Relaxed structures: Fm-3m YP(100) on P-3m1 TiS2(0001)

3 cells of YP(100) on 5 of TiS2(0001), with [001] along [1-100]; the film is strained by +4.2% and +0.3% in the plane and −0.4% along its normal. The learned potential PET-MAD placed the film on the substrate, for up to three pairs of terminations. DFT then relaxed up to 6 Å on each side of the interface, with the rest of the substrate held and the rest of the film rigid, and the same atoms of each slab alone.

The interface (15 P, 40 S, 20 Ti and 15 Y atoms), relaxed in r2SCAN+rVV10:
90
Lattice="0 5.9101 0 -8.5304 -2.955 0 0 0 48" pbc="T T F"
S -6.826 -1.976 6.995
S -5.12 0.979 6.995
S -1.708 0.979 6.995
S -3.414 3.934 6.995
S -0.002 3.934 6.995
Ti -6.829 -0.013 8.407
Ti -3.417 -0.013 8.407
Ti -5.123 2.942 8.407
Ti -1.711 2.942 8.407
Ti -0.005 5.897 8.407
S -5.12 -0.99 9.811
S -6.826 1.965 9.811
S -3.414 1.965 9.811
S -0.002 1.965 9.811
S -1.708 4.92 9.811
S -6.824 -1.97 12.721
S -5.118 0.985 12.721
S -1.706 0.985 12.721
S -3.412 3.94 12.721
S 0 3.94 12.721
Ti -6.824 0 14.128
Ti -3.412 0 14.128
Ti 0 0 14.128
Ti -5.118 2.955 14.128
Ti -1.706 2.955 14.128
S -5.118 -0.985 15.534
S -6.824 1.97 15.534
S -3.412 1.97 15.534
S 0 1.97 15.534
S -1.706 4.925 15.534
S -6.824 -1.97 18.445
S -5.118 0.985 18.445
S -1.706 0.985 18.445
S -3.412 3.94 18.445
S 0 3.94 18.445
Ti -6.824 0 19.852
Ti -3.412 0 19.852
Ti 0 0 19.852
Ti -5.118 2.955 19.852
Ti -1.706 2.955 19.852
S -5.118 -0.985 21.258
S -6.824 1.97 21.258
S -3.412 1.97 21.258
S 0 1.97 21.258
S -1.706 4.925 21.258
S -6.82 -1.966 24.163
S -5.107 0.967 24.175
S -1.715 0.957 24.177
S -3.41 3.911 24.175
S -0.005 3.938 24.163
Ti -8.528 -2.953 25.534
Ti -6.825 0.01 25.526
Ti -3.412 -0.05 25.576
Ti -5.119 2.94 25.555
Ti -1.704 2.924 25.562
S -8.515 -0.968 27.001
S -5.133 -0.999 27.025
S -3.41 1.933 27.013
S -6.828 1.994 26.994
S -1.691 4.892 27.02
Y -3.625 0.524 29.628
Y -6.461 3.504 29.617
Y -0.795 3.492 29.615
P -6.469 0.546 29.777
P -0.79 0.55 29.776
P -3.624 3.508 29.781
Y -6.471 0.548 32.512
P -3.628 0.541 32.494
Y -0.784 0.544 32.51
P -6.471 3.5 32.485
Y -3.626 3.493 32.51
P -0.782 3.499 32.488
P -6.47 0.543 35.314
Y -3.627 0.543 35.314
P -0.783 0.543 35.314
Y -6.47 3.498 35.314
P -3.627 3.498 35.314
Y -0.783 3.498 35.314
Y -6.468 0.545 38.15
P -3.627 0.544 38.119
Y -0.781 0.545 38.15
P -6.47 3.499 38.119
Y -3.624 3.5 38.15
P -0.783 3.5 38.119
Y -3.624 0.544 40.855
Y -6.467 3.499 40.855
Y -0.78 3.5 40.855
P -6.466 0.545 40.976
P -0.779 0.545 40.976
P -3.622 3.5 40.976

The strained slab of Fm-3m YP(100) alone (15 P and 15 Y atoms), relaxed in r2SCAN+rVV10:
30
Lattice="0 5.9101 0 -8.5304 -2.955 0 0 0 25.6" pbc="T T F"
P -6.473 0.529 7.137
P -0.786 0.529 7.137
P -3.63 3.484 7.137
Y -3.63 0.528 7.26
Y -6.474 3.483 7.26
Y -0.787 3.483 7.26
Y -6.474 0.528 9.973
P -3.631 0.528 9.991
Y -0.787 0.528 9.973
P -6.474 3.483 9.991
Y -3.631 3.483 9.973
P -0.787 3.483 9.991
P -6.475 0.528 12.8
Y -3.631 0.528 12.8
P -0.788 0.528 12.8
Y -6.475 3.483 12.8
P -3.631 3.483 12.8
Y -0.788 3.483 12.8
Y -6.473 0.53 15.637
P -3.631 0.529 15.606
Y -0.786 0.53 15.637
P -6.475 3.484 15.606
Y -3.629 3.485 15.637
P -0.788 3.484 15.606
Y -3.628 0.529 18.342
Y -6.472 3.484 18.342
Y -0.785 3.484 18.342
P -6.471 0.53 18.463
P -0.783 0.53 18.463
P -3.627 3.485 18.463
